Relaxed structures from a DFT study of an adlayer of CH3CH(CH3)O on Si-terminated TiSi(210) (axes b < c < a)

They can include metastable forms and reference structures, such as a clean host or a free molecule. Learned potentials proposed many of the starting structures, and made any amorphous part.

A slab (C21H49O7Si32Ti32), relaxed in rev-vdW-DF2 with the first 36 atoms held:
141
Lattice="10.9641 0 0 -4.5495 8.8918 0 0 0 27.5" pbc="T T F"
Si -0.157 1.901 6
Si 4.657 3.206 6
Si -2.432 6.347 6
Si 2.382 7.652 6
Ti 2.087 3.151 6.142
Ti 6.984 4.295 6.142
Ti -0.188 7.597 6.142
Ti 4.709 8.741 6.142
Ti 1.447 0.019 6.636
Ti 6.344 1.162 6.636
Ti -0.828 4.465 6.636
Ti 4.069 5.608 6.636
Si 3.774 1.107 6.778
Si 8.588 2.413 6.778
Si 1.499 5.553 6.778
Si 6.313 6.859 6.778
Si 8.401 0.67 8.426
Si 2.251 1.975 8.426
Si 6.126 5.116 8.426
Si -0.024 6.421 8.426
Ti -0.319 1.92 8.568
Ti 4.578 3.064 8.568
Ti -2.594 6.366 8.568
Ti 2.303 7.51 8.568
Ti 7.73 3.234 9.062
Ti 1.663 4.377 9.062
Ti 5.455 7.68 9.062
Ti -0.612 8.823 9.062
Si 6.182 1.181 9.204
Si -0.907 4.322 9.204
Si 3.907 5.627 9.204
Si -3.182 8.768 9.204
Si -0.155 0.744 10.852
Si 3.72 3.885 10.852
Si -2.43 5.19 10.852
Si 1.445 8.331 10.852
Ti 8.256 0.647 11.007
Ti 2.17 1.825 11.006
Ti 5.977 5.074 11.041
Ti -0.107 6.29 11.032
Ti -0.681 3.161 11.358
Ti 3.049 6.478 11.428
Ti -2.952 7.609 11.439
Ti 5.352 2.041 11.488
Si 1.524 4.379 11.652
Si 5.457 7.501 11.745
Si -0.743 8.878 11.744
Si 7.73 3.066 11.768
Si 1.221 2.639 13.342
Ti 3.627 3.699 13.313
Ti -2.519 5.132 13.333
Si -1.026 7.157 13.408
Ti 1.343 8.181 13.388
Si 3.902 8.331 13.368
Si 6.235 3.89 13.527
Ti -0.287 0.576 13.552
Si -1.218 3.033 13.767
Si 3.351 6.106 13.933
Ti 0.514 5.173 13.976
Si -3.314 7.507 14.027
Si 5.619 1.661 14.079
Ti 2.92 0.525 14.567
Ti 5.757 6.039 14.837
O 4.033 2.322 14.872
O 1.916 6.639 14.873
Ti 8.225 1.436 15.052
O 9.976 0.679 15.538
H 2.333 4.07 15.57
H 8.395 4.817 15.565
H 0.456 2.859 15.82
O 0.062 4.949 15.754
H 1.624 1.589 16.179
H 0.903 8.68 16.227
C 3.898 2.799 16.263
C 3.118 4.066 16.341
H 3.742 4.955 16.26
C 1.931 6.831 16.334
H -0.168 7.259 16.271
O 2.917 0.173 16.499
C 0.735 2.092 16.537
H 5.922 3.487 16.468
C -2.177 5.232 16.518
H -2.175 6.327 16.453
H 3.274 8.493 16.467
H 4.096 6.926 16.625
H 3.276 2.042 16.699
H -1.027 3.525 16.74
O 5.851 5.891 16.705
C 0.763 7.675 16.655
C -0.37 1.113 16.763
H 5.675 1.782 16.824
C -0.832 4.609 16.783
H 1.794 5.837 16.758
C 3.18 7.471 16.845
O 7.825 1.755 16.914
C 5.225 2.771 16.919
H -3.71 8.255 17.137
H 9.824 1.665 17.287
H 2.578 4.092 17.299
H 8.072 4.885 17.264
H 0.977 2.58 17.485
H 5.549 8.116 17.62
C 6.405 8.794 17.575
H 0.704 7.75 17.741
H 4.382 0.638 17.823
C 3.322 0.382 17.881
H 3.079 7.537 17.937
H 5.093 2.987 17.985
H 6.299 4.448 18.051
C 5.931 5.48 18.087
C -0.231 4.917 18.166
H 0.259 5.891 18.19
H -1.359 7.114 18.158
C 7.994 1.423 18.301
H 8.675 0.557 18.36
H 2.852 2.533 18.45
H 0.522 4.166 18.446
H 3.776 4.996 18.382
H -3.148 6.511 18.416
H 6.135 0.276 18.477
H 0.242 0.201 18.603
C 2.73 1.501 18.789
H -1.313 2.772 18.817
C -1.364 8.023 18.752
H -1.006 4.916 18.943
C 4.619 5.47 18.884
C 6.726 0.993 19.047
H 1.678 1.338 19.044
H 8.026 3.478 18.994
C 6.928 6.231 18.966
C 8.619 2.559 19.109
H 4.327 6.488 19.177
H 6.089 1.847 19.318
H -2.282 8.057 19.35
H 6.495 7.128 19.424
H -0.521 7.972 19.462
H 3.304 1.414 19.727
H 4.814 4.911 19.815
H 7.231 5.558 19.786
H 7.039 0.503 19.983
H 8.624 2.29 20.177
